Relaxed structures from a DFT study of these cases:
- an O vacancy with added N near the interface of amorphous HfO2 on amorphous InGa3Zn2O8
- an O vacancy near the interface of amorphous HfO2 on amorphous InGa3Zn2O8

They can include metastable forms and reference structures, such as a clean host or a free molecule. Learned potentials proposed many of the starting structures, and made any amorphous part.

A periodic cell (Ga30Hf40In10NO159Zn20, charge +4, net moment 1 μB), relaxed in r2SCAN:
260
Lattice="11 0 0 0 11 0 0 0 25.96" pbc="T T T"
Ga 0.821 4.781 0.29
O 0.615 1.294 0.382
O 4.419 5.826 0.596
Ga 1.82 9.331 0.57
O 4.304 10.961 0.677
O 3.471 8.435 0.833
O 0.503 8.051 0.86
O 10.276 5.799 0.955
Zn 4.859 1.831 1.125
In 9.742 2.383 1.112
O 7.707 9.911 1.294
O 1.846 5.486 1.704
Zn 7.325 0.771 1.776
O 7.115 5.735 1.771
Zn 7.054 7.898 1.785
In 9.798 9.752 1.836
O 1.056 10.345 1.947
Ga 1.424 1.262 2.14
Ga 4.504 9.721 2.1
O 3.183 1.984 2.2
O 6.368 2.458 2.244
Ga 0.549 6.755 2.31
O 8.988 7.722 2.306
O 0.619 3.021 2.355
In 3.511 6.719 2.432
O 9.348 0.81 2.502
Ga 8.898 5.595 2.526
O 8.967 3.7 2.577
Zn 2.642 3.783 2.749
Zn 6 4.345 2.718
O 5.234 8.025 2.841
O 5.77 10.958 3.001
O 1.779 7.842 3.124
O 4.238 4.867 3.375
O 3.357 10.115 3.488
O 10.6 5.793 3.568
Zn 4.074 0.939 3.731
Ga 1.531 9.624 3.739
Zn 7.848 2.671 3.778
Ga 0.136 4.038 3.869
O 10.317 9.57 3.966
O 1.191 0.731 4.069
O 8.188 6.019 4.284
In 10.119 0.701 4.54
In 9.053 7.908 4.495
Ga 6.739 10.601 4.498
O 1.874 4.226 4.58
Ga 5.434 7.851 4.716
O 7.098 8.838 4.691
O 6.534 3.651 4.833
O 3.471 6.863 4.882
O 8.03 0.943 4.956
O 10.181 2.929 5.005
O 3.716 1.967 5.244
Ga 3.435 5.022 5.184
Ga 7.215 5.181 5.544
O 1.613 9.278 5.594
O 5.895 6.413 5.722
O 5.886 0.192 6.013
In 1.941 1.236 6.006
Zn 5.111 2.901 6.106
Ga 2.756 7.991 6.129
O 4.571 8.655 6.356
O 9.708 7.873 6.468
O 10.825 0.286 6.558
Zn 0.013 9.267 6.688
Ga 7.461 1.047 6.811
Ga 10.441 3.353 6.782
O 4.105 4.494 6.841
Ga 4.739 10.335 7.138
O 1.074 2.645 7.273
O 7.906 5.149 7.264
O 10.498 5.1 7.292
O 3.037 0 7.39
Zn 5.638 7.186 7.424
O 6.331 2.337 7.516
O 9.099 2.263 7.566
Ga 9.102 6.574 7.619
O 2.024 7.404 7.713
O 8.317 10.699 7.803
Ga 9.941 0.571 8.219
Zn 0.916 5.849 8.227
O 7.37 7.59 8.286
In 7.719 3.568 8.66
O 0.368 9.815 8.657
O 5.765 10.386 8.659
Ga 4.222 4.626 8.776
O 4.548 6.591 8.911
Ga 7.442 9.375 8.885
Ga 2.184 10.301 8.877
Zn 1.772 2.59 8.985
Zn 5.446 1.521 9.164
O 3.781 2.834 9.161
O 10.184 6.873 9.204
Ga 2.836 7.358 9.45
O 3.462 9.142 9.536
O 2.348 5.436 9.568
O 6.043 4.558 9.677
O 1.965 0.737 9.964
O 9.911 0.997 10.045
O 7.177 1.992 10.028
Ga 10.704 8.668 9.997
O 8.934 9.268 10.132
In 6.323 6.618 10.21
O 8.848 4.153 10.459
O 1.322 7.844 10.611
O 6.423 8.824 10.55
Ga 4.846 9.883 10.641
O 1.098 3.089 10.712
Ga 9.551 5.872 10.676
O 4.877 0.711 10.844
Ga 8.299 0.92 10.996
Zn 0.505 0.434 11.143
In 3.304 1.977 11.205
Ga 1.813 4.744 11.303
O 8.141 6.821 11.265
Zn 7.073 3.489 11.457
O 0.01 5.317 11.642
O 3.493 4.015 11.703
Ga 7.967 8.737 11.721
In 10.203 3.153 11.93
O 5.07 6.648 11.893
O 0.033 9.618 11.873
O 7.954 10.626 12.269
O 4.422 9.345 12.35
O 8.155 2.115 12.495
Ga 1.06 8.077 12.492
Ga 4.655 5.054 12.572
O 10.803 1.299 12.768
O 2.652 0.938 12.885
O 2.114 6.375 12.867
O 6.155 4.073 13.01
Zn 5.63 8.069 13.145
O 1.24 3.681 13.303
Zn 9.972 10.491 13.256
O 10.522 7.354 13.354
O 7.534 8.248 13.461
Zn 3.371 10.252 13.548
O 9.668 4.241 13.736
Hf 0.288 5.5 13.797
Hf 7.316 0.933 14.065
Hf 1.378 1.883 14.078
O 1.966 8.659 14.099
O 4.3 5.254 14.458
Zn 8.841 7.272 14.465
Hf 3.127 6.948 14.686
O 5.591 2.083 14.826
O 8.771 10.73 14.79
Hf 5.795 4.059 15.035
O 4.869 7.976 14.954
O 0.438 0.002 15.056
O 5.989 10.673 15.146
O 8.296 2.194 15.346
O 7.437 5.122 15.394
O 1.677 5.617 15.368
O 3.181 10.552 15.455
O 2.795 2.284 15.565
O 0.023 2.455 15.608
O 10.124 5.931 15.583
Hf 9.305 3.991 15.731
Hf 1.431 9.558 16.016
Hf 9.816 0.894 16.082
Hf 4.525 0.885 16.154
O 7.849 7.694 16.248
Hf 6.151 8.975 16.286
O 2.535 7.725 16.563
O 10.899 8.147 16.678
Hf 0.672 6.271 16.99
Hf 1.754 3.039 17.134
O 10.994 4.183 17.162
O 5.615 4.306 17.231
Hf 7.124 5.967 17.316
O 10.15 10.453 17.489
O 5.978 1.365 17.588
O 8.475 4.483 17.593
O 5.351 7.527 17.558
O 4.843 10.097 17.586
Hf 9.148 8.593 17.768
O 7.463 9.802 17.788
O 2.171 10.09 17.84
O 9.448 1.915 17.885
O 3.503 2.041 17.955
O 2.261 4.85 18.069
Hf 3.588 8.528 18.183
O 1.019 1.7 18.437
O 8.26 6.957 18.686
Hf 5.26 2.868 18.764
Hf 9.926 3.703 18.896
O 10.761 5.89 18.887
Hf 6.518 0.083 19.197
Hf 10.164 0.503 19.224
O 2.006 7.495 19.176
Hf 2.69 0.588 19.334
N 5.91 5.716 19.288
O 10.219 8.499 19.501
O 6.965 2.202 19.758
O 5.019 6.252 19.785
Hf 1.619 5.55 19.871
O 4.667 1.054 19.983
O 3.372 9.575 20.034
O 8.435 10.83 20.051
O 8.713 4.61 20.198
O 0.852 10.858 20.218
O 0.587 3.896 20.279
O 9.822 2.12 20.476
Hf 9.457 6.542 20.453
Hf 1.01 8.809 20.54
O 4.645 3.693 20.586
O 6.193 9.855 20.884
O 2.407 1.833 21.04
O 0.404 6.815 21.275
O 8.077 7.731 21.295
Hf 7.645 3.246 21.362
O 2.72 5.703 21.522
Hf 0.527 2.297 21.587
Hf 4.418 9.136 21.85
Hf 8.163 9.681 21.798
O 6.689 4.959 21.928
O 10.327 9.469 21.931
Hf 4.253 2.002 22.029
Hf 4.652 5.301 22.007
O 5.3 7.274 22.06
O 2.324 8.462 22.108
O 9.189 5.729 22.446
O 4.253 0.021 22.518
O 6.259 2.178 22.538
O 8.755 2.831 22.977
Hf 7.357 6.712 22.982
O 0.511 3.51 23.127
Hf 1.603 6.78 23.055
O 0.445 0.933 23.202
O 4.121 3.804 23.16
O 7.284 8.713 23.472
O 8.718 10.774 23.474
Hf 10.714 10.136 23.769
Hf 9.647 4.413 23.945
O 3.131 1.654 24.046
O 0.376 8.174 23.968
O 4.27 8.964 23.972
O 3.251 6.249 24.106
O 5.816 5.89 24.336
Hf 7.12 2.17 24.476
O 0.372 5.778 24.547
Hf 3.918 10.865 24.614
O 6.079 0.285 24.677
Hf 1.258 2.152 24.689
O 8.52 6.458 24.747
O 1.89 10.264 24.95
O 8.018 3.901 25.101
Hf 4.109 4.416 25.103
Hf 7.531 9.96 25.158
Hf 4.664 7.461 25.26
Hf 10.22 7.325 25.424
O 5.443 2.955 25.51
O 10.653 3.459 25.523
O 9.625 9.374 25.474
O 2.298 3.759 25.593
O 8.245 1.209 25.872
Zn 7.125 5.413 25.866
O 6.34 8.294 25.902

A periodic cell (Ga30Hf40In10NO159Zn20, charge +3), relaxed in r2SCAN:
260
Lattice="11 0 0 0 11 0 0 0 25.96" pbc="T T T"
O 6.335 8.373 -0.001
Ga 0.88 4.824 0.234
O 0.668 1.318 0.374
O 4.442 5.816 0.605
Ga 1.837 9.357 0.558
O 4.321 10.995 0.658
O 0.531 8.069 0.852
O 3.485 8.472 0.861
O 10.313 5.821 0.951
Zn 4.857 1.884 1.065
In 9.777 2.408 1.108
O 7.749 9.941 1.32
O 1.865 5.482 1.695
Zn 7.34 0.803 1.769
O 7.141 5.762 1.799
Zn 7.075 7.927 1.804
In 9.824 9.77 1.843
O 1.07 10.358 1.95
Ga 1.448 1.272 2.141
Ga 4.52 9.749 2.084
O 3.203 2.006 2.189
O 6.36 2.486 2.222
Ga 0.57 6.76 2.296
O 9.009 7.733 2.324
O 0.632 3.012 2.374
In 3.535 6.72 2.409
O 9.375 0.841 2.504
Ga 8.926 5.612 2.538
O 8.982 3.717 2.574
Zn 2.653 3.804 2.728
Zn 5.995 4.371 2.678
O 5.242 8.042 2.851
O 5.79 10.981 2.995
O 1.798 7.843 3.125
O 4.251 4.877 3.383
O 3.376 10.142 3.481
O 10.63 5.797 3.566
Zn 4.102 0.972 3.709
Ga 1.561 9.629 3.738
Zn 7.847 2.692 3.761
Ga 0.154 4.043 3.872
O 10.324 9.588 3.979
O 1.21 0.736 4.078
O 8.231 6.021 4.312
In 10.133 0.72 4.539
In 9.061 7.927 4.505
Ga 6.749 10.611 4.494
O 1.893 4.218 4.581
Ga 5.431 7.861 4.719
O 7.103 8.848 4.696
O 6.552 3.652 4.848
O 3.479 6.866 4.895
O 8.037 0.955 4.956
O 10.193 2.941 5.012
O 3.742 1.974 5.243
Ga 3.447 5.025 5.182
Ga 7.228 5.188 5.547
O 1.621 9.274 5.594
O 5.912 6.426 5.721
O 5.897 0.19 6.017
In 1.959 1.268 6.001
Zn 5.128 2.916 6.109
Ga 2.756 7.985 6.141
O 4.57 8.662 6.363
O 9.71 7.883 6.482
O 10.83 0.298 6.565
Zn 0.016 9.28 6.68
Ga 7.467 1.052 6.81
Ga 10.441 3.36 6.79
O 4.116 4.504 6.843
Ga 4.738 10.344 7.139
O 1.081 2.664 7.276
O 10.499 5.106 7.306
O 7.906 5.154 7.275
O 3.036 0.016 7.388
Zn 5.636 7.19 7.423
O 6.334 2.335 7.527
O 9.102 2.268 7.574
Ga 9.103 6.579 7.628
O 2.014 7.4 7.721
O 8.315 10.703 7.81
Ga 9.943 0.57 8.226
Zn 0.909 5.848 8.258
O 7.367 7.595 8.292
In 7.719 3.57 8.671
O 0.356 9.814 8.659
O 5.759 10.385 8.666
Ga 4.221 4.634 8.779
O 4.541 6.601 8.908
Ga 7.439 9.38 8.896
Ga 2.17 10.316 8.867
Zn 1.754 2.613 8.999
Zn 5.44 1.541 9.174
O 3.77 2.847 9.164
O 10.173 6.873 9.222
Ga 2.828 7.365 9.457
O 3.447 9.151 9.516
O 2.345 5.448 9.595
O 6.036 4.564 9.67
O 1.937 0.746 9.957
O 7.176 1.992 10.042
Ga 10.692 8.673 10.006
O 9.91 0.993 10.051
O 8.922 9.273 10.145
In 6.319 6.622 10.207
O 8.837 4.155 10.47
O 1.31 7.849 10.619
O 6.413 8.826 10.559
Ga 4.835 9.893 10.62
O 1.104 3.107 10.732
Ga 9.536 5.875 10.697
O 4.852 0.72 10.835
Ga 8.304 0.916 11.007
Zn 0.499 0.426 11.165
In 3.277 1.982 11.209
Ga 1.812 4.768 11.348
O 8.127 6.831 11.279
Zn 7.085 3.485 11.475
O 3.487 4.006 11.73
O 10.983 5.308 11.666
Ga 7.954 8.747 11.745
O 5.052 6.632 11.878
O 0.012 9.608 11.889
In 10.203 3.155 11.965
O 4.378 9.333 12.311
O 7.929 10.628 12.278
O 8.168 2.114 12.501
Ga 1.029 8.057 12.502
Ga 4.673 5.037 12.577
O 10.792 1.29 12.783
O 2.619 0.921 12.869
O 2.083 6.34 12.855
O 6.17 4.069 13.024
Zn 5.599 8.071 13.109
O 1.205 3.663 13.325
Zn 10.006 10.479 13.322
O 10.492 7.341 13.371
O 7.502 8.242 13.484
Zn 3.331 10.222 13.525
O 9.638 4.234 13.771
Hf 0.253 5.486 13.833
Hf 7.31 0.937 14.069
Hf 1.374 1.866 14.101
O 1.946 8.629 14.094
O 4.294 5.248 14.455
Zn 8.81 7.252 14.502
Hf 3.111 6.93 14.674
O 5.591 2.078 14.834
O 8.743 10.723 14.809
O 4.83 7.991 14.902
Hf 5.78 4.057 15.066
O 5.963 10.657 15.079
O 0.398 10.948 15.055
O 8.294 2.192 15.363
O 1.658 5.611 15.381
O 3.12 10.575 15.417
O 7.399 5.125 15.454
O 2.794 2.308 15.555
O 0.046 2.414 15.648
O 10.11 5.924 15.614
Hf 9.242 4.02 15.781
Hf 1.425 9.529 16.047
Hf 4.509 0.841 16.125
Hf 9.8 0.888 16.103
Hf 6.17 8.954 16.212
O 7.863 7.672 16.273
O 2.554 7.701 16.554
O 10.905 8.128 16.711
Hf 0.68 6.252 17.035
Hf 1.736 3.014 17.144
O 5.581 4.243 17.226
O 10.968 4.164 17.172
Hf 7.01 5.988 17.442
O 5.399 7.465 17.425
O 4.798 9.988 17.473
O 10.124 10.434 17.504
O 5.992 1.252 17.558
O 8.424 4.458 17.645
Hf 9.127 8.566 17.784
O 7.436 9.767 17.795
O 9.45 1.897 17.907
O 3.51 1.959 17.912
O 2.173 10.039 17.856
O 2.224 4.832 18.085
Hf 3.646 8.413 18.179
O 1.029 1.664 18.449
Hf 5.29 2.787 18.679
O 8.213 6.958 18.74
Hf 9.901 3.7 18.908
O 10.723 5.857 18.909
O 1.918 7.466 19.119
Hf 6.551 0.053 19.226
Hf 10.183 0.484 19.235
Hf 2.718 0.524 19.319
N 5.635 5.835 19.402
O 4.564 6.444 19.524
O 10.193 8.48 19.52
O 6.98 2.173 19.739
O 4.69 0.968 19.947
Hf 1.604 5.544 19.914
O 3.428 9.49 20.005
O 8.453 10.812 20.07
O 8.699 4.592 20.232
O 0.871 10.819 20.217
O 0.583 3.878 20.282
O 4.563 3.566 20.424
O 9.821 2.1 20.501
Hf 9.441 6.527 20.479
Hf 1.005 8.772 20.518
O 6.219 9.826 20.902
O 2.422 1.797 21.021
O 0.397 6.81 21.279
O 8.077 7.716 21.334
Hf 7.681 3.189 21.374
Hf 4.759 5.301 21.523
Hf 0.553 2.282 21.579
O 2.702 5.678 21.576
Hf 4.442 9.107 21.849
Hf 8.174 9.659 21.824
O 10.329 9.469 21.936
Hf 4.26 2.021 22.011
O 6.714 4.872 22.022
O 5.33 7.228 22.02
O 2.34 8.461 22.088
O 4.251 0.016 22.489
O 6.271 2.134 22.511
O 9.187 5.718 22.465
O 8.761 2.808 23.014
O 4.223 3.953 22.974
Hf 7.327 6.685 23.006
O 0.516 3.499 23.118
Hf 1.647 6.792 23.07
O 0.482 0.934 23.207
O 7.289 8.705 23.504
O 8.732 10.774 23.484
Hf 10.726 10.146 23.763
O 3.19 1.715 23.992
Hf 9.659 4.418 23.953
O 0.395 8.197 23.974
O 4.316 8.976 23.97
O 3.182 6.358 24.255
O 5.857 5.963 24.438
Hf 7.136 2.186 24.468
O 0.365 5.789 24.523
Hf 3.952 10.885 24.579
O 6.103 0.302 24.672
Hf 1.302 2.182 24.677
O 8.536 6.473 24.763
Hf 4.163 4.494 24.937
O 1.936 10.294 24.944
O 8.047 3.911 25.126
Hf 7.546 9.972 25.175
Hf 4.675 7.487 25.305
O 5.45 2.992 25.443
Hf 10.233 7.343 25.417
O 10.701 3.478 25.527
O 2.35 3.813 25.506
O 9.642 9.391 25.485
O 8.256 1.233 25.88
Zn 7.149 5.425 25.897

A periodic cell (Ga30Hf40In10NO159Zn20, charge +3, net moment 2 μB), relaxed in r2SCAN:
260
Lattice="11 0 0 0 11 0 0 0 25.96" pbc="T T T"
Ga 0.856 4.818 0.245
O 0.652 1.316 0.373
O 4.43 5.82 0.614
Ga 1.829 9.351 0.56
O 4.312 10.991 0.662
O 0.529 8.058 0.847
O 3.479 8.465 0.861
O 10.293 5.817 0.956
Zn 4.851 1.874 1.077
In 9.764 2.405 1.107
O 7.729 9.941 1.317
O 1.853 5.484 1.698
Zn 7.329 0.802 1.768
O 7.133 5.759 1.793
Zn 7.066 7.924 1.8
In 9.81 9.774 1.841
O 1.059 10.355 1.947
Ga 1.437 1.271 2.138
Ga 4.512 9.744 2.087
O 3.193 2.003 2.191
O 6.355 2.483 2.228
Ga 0.558 6.761 2.298
O 9.004 7.738 2.316
O 0.623 3.014 2.371
In 3.522 6.724 2.419
O 9.365 0.839 2.505
Ga 8.916 5.608 2.534
O 8.973 3.713 2.576
Zn 2.645 3.803 2.73
Zn 5.991 4.37 2.685
O 5.237 8.04 2.851
O 5.779 10.979 2.999
O 1.785 7.844 3.128
O 4.244 4.875 3.382
O 3.365 10.138 3.48
O 10.618 5.798 3.568
Zn 4.09 0.966 3.713
Ga 1.547 9.63 3.738
Zn 7.841 2.687 3.764
Ga 0.147 4.044 3.872
O 10.321 9.588 3.976
O 1.204 0.735 4.075
O 8.216 6.027 4.301
In 10.129 0.72 4.54
In 9.061 7.925 4.5
Ga 6.745 10.61 4.493
O 1.886 4.222 4.58
Ga 5.434 7.86 4.718
O 7.104 8.848 4.694
O 6.545 3.655 4.844
O 3.476 6.866 4.892
O 8.035 0.954 4.955
O 10.191 2.939 5.013
O 3.735 1.97 5.245
Ga 3.442 5.025 5.182
Ga 7.226 5.188 5.544
O 1.621 9.278 5.595
O 5.907 6.424 5.721
O 5.896 0.19 6.016
In 1.954 1.254 6.004
Zn 5.123 2.912 6.108
Ga 2.757 7.988 6.138
O 4.572 8.661 6.36
O 9.715 7.879 6.476
O 10.831 0.294 6.563
Zn 0.018 9.276 6.684
Ga 7.467 1.049 6.811
Ga 10.447 3.359 6.79
O 4.112 4.501 6.841
Ga 4.741 10.342 7.14
O 1.082 2.655 7.279
O 10.507 5.105 7.303
O 7.915 5.151 7.266
O 3.039 0.01 7.39
Zn 5.641 7.193 7.423
O 6.337 2.336 7.522
O 9.106 2.266 7.571
Ga 9.11 6.577 7.624
O 2.022 7.402 7.721
O 8.321 10.701 7.808
Ga 9.947 0.572 8.224
Zn 0.917 5.848 8.256
O 7.375 7.594 8.286
In 7.724 3.57 8.664
O 0.366 9.812 8.66
O 5.768 10.385 8.662
Ga 4.226 4.632 8.776
O 4.547 6.6 8.906
Ga 7.446 9.378 8.893
Ga 2.18 10.31 8.873
Zn 1.765 2.608 8.998
Zn 5.446 1.539 9.171
O 3.778 2.844 9.161
O 10.183 6.872 9.216
Ga 2.837 7.363 9.458
O 3.458 9.148 9.525
O 2.352 5.445 9.592
O 6.042 4.565 9.658
O 1.949 0.742 9.961
O 9.917 0.991 10.05
O 7.185 1.99 10.036
Ga 10.703 8.669 10.006
O 8.933 9.272 10.143
In 6.326 6.62 10.205
O 8.85 4.151 10.46
O 1.321 7.846 10.619
O 6.423 8.824 10.552
Ga 4.847 9.891 10.627
O 1.112 3.102 10.731
Ga 9.547 5.87 10.691
O 4.863 0.718 10.832
Ga 8.309 0.913 11.005
Zn 0.506 0.422 11.16
In 3.289 1.979 11.211
Ga 1.821 4.763 11.345
O 8.137 6.826 11.268
Zn 7.099 3.481 11.465
O 3.499 4.006 11.723
O 10.995 5.306 11.662
Ga 7.963 8.744 11.738
O 5.056 6.641 11.873
O 0.027 9.605 11.89
In 10.212 3.151 11.96
O 4.405 9.342 12.325
O 7.926 10.626 12.274
O 8.182 2.111 12.498
Ga 1.048 8.055 12.505
Ga 4.682 5.042 12.568
O 10.806 1.285 12.78
O 2.639 0.917 12.877
O 2.098 6.342 12.858
O 6.188 4.081 13
Zn 5.615 8.067 13.119
O 1.222 3.664 13.319
Zn 10.028 10.47 13.323
O 10.506 7.34 13.37
O 7.52 8.236 13.472
Zn 3.351 10.221 13.543
O 9.653 4.231 13.765
Hf 0.267 5.487 13.828
Hf 7.322 0.925 14.065
Hf 1.384 1.865 14.095
O 1.966 8.628 14.101
O 4.311 5.246 14.447
Zn 8.813 7.238 14.492
Hf 3.129 6.929 14.685
O 5.594 2.071 14.806
O 8.767 10.718 14.802
O 4.849 7.989 14.913
Hf 5.803 4.052 15.046
O 5.984 10.66 15.112
O 0.429 10.953 15.061
O 8.3 2.186 15.356
O 7.425 5.139 15.437
O 1.67 5.609 15.378
O 3.161 10.556 15.441
O 2.803 2.29 15.556
O 0.049 2.419 15.635
O 10.119 5.921 15.608
Hf 9.262 4.007 15.772
Hf 4.522 0.863 16.128
Hf 9.817 0.882 16.1
Hf 1.448 9.527 16.06
Hf 6.17 8.957 16.245
O 7.859 7.668 16.263
O 2.575 7.698 16.57
O 10.92 8.126 16.703
Hf 0.682 6.245 17.027
Hf 1.742 3.014 17.139
O 5.606 4.218 17.159
O 10.967 4.16 17.167
Hf 7.038 5.97 17.407
O 5.408 7.449 17.441
O 10.152 10.433 17.499
O 5.983 1.281 17.564
O 8.429 4.445 17.634
O 4.831 9.986 17.55
Hf 9.143 8.563 17.77
O 7.461 9.777 17.789
O 9.454 1.891 17.901
O 3.514 1.989 17.925
O 2.192 10.037 17.866
O 2.218 4.83 18.067
Hf 3.649 8.396 18.224
O 1.032 1.665 18.439
Hf 5.29 2.836 18.683
O 8.257 6.943 18.7
Hf 9.91 3.696 18.908
O 10.741 5.856 18.908
O 1.903 7.486 19.128
Hf 6.528 0.057 19.209
Hf 10.172 0.477 19.236
Hf 2.715 0.535 19.319
N 5.598 5.934 19.364
O 4.44 6.408 19.546
O 10.192 8.5 19.517
O 6.973 2.188 19.733
Hf 1.624 5.552 19.896
O 4.683 0.999 19.962
O 3.401 9.51 20.03
O 8.434 10.826 20.068
O 8.704 4.594 20.224
O 0.867 10.837 20.222
O 0.595 3.886 20.277
O 9.829 2.104 20.49
O 4.619 3.62 20.463
Hf 9.442 6.534 20.465
Hf 1.001 8.786 20.529
O 6.202 9.826 20.893
O 2.424 1.817 21.02
O 0.39 6.819 21.277
O 8.074 7.723 21.322
Hf 7.659 3.208 21.363
Hf 0.551 2.29 21.573
O 2.668 5.664 21.6
Hf 4.701 5.298 21.654
Hf 8.161 9.667 21.812
Hf 4.433 9.103 21.852
O 10.319 9.482 21.933
Hf 4.258 2.006 22.009
O 6.692 4.896 21.989
O 5.313 7.23 22.064
O 2.33 8.457 22.103
O 4.25 0.014 22.495
O 6.261 2.148 22.518
O 9.173 5.721 22.459
O 8.746 2.816 23
O 4.189 3.927 23.025
Hf 7.32 6.697 22.995
O 0.505 3.503 23.119
Hf 1.619 6.793 23.077
O 0.471 0.937 23.204
O 7.277 8.712 23.495
O 8.718 10.777 23.484
Hf 10.709 10.152 23.763
Hf 9.648 4.418 23.944
O 3.171 1.704 23.998
O 0.365 8.197 23.971
O 4.301 8.979 23.977
O 3.176 6.345 24.245
O 5.841 5.945 24.43
Hf 7.129 2.186 24.467
O 0.35 5.79 24.534
Hf 3.937 10.885 24.586
O 6.091 0.304 24.675
Hf 1.286 2.18 24.676
O 8.52 6.478 24.758
O 1.922 10.288 24.946
Hf 4.145 4.486 24.99
O 8.034 3.912 25.117
Hf 7.533 9.972 25.171
Hf 4.666 7.484 25.295
Hf 10.215 7.345 25.423
O 5.441 2.986 25.459
O 10.683 3.477 25.525
O 2.331 3.803 25.529
O 9.629 9.396 25.492
O 8.248 1.234 25.879
Zn 7.141 5.428 25.89
O 6.331 8.359 25.948
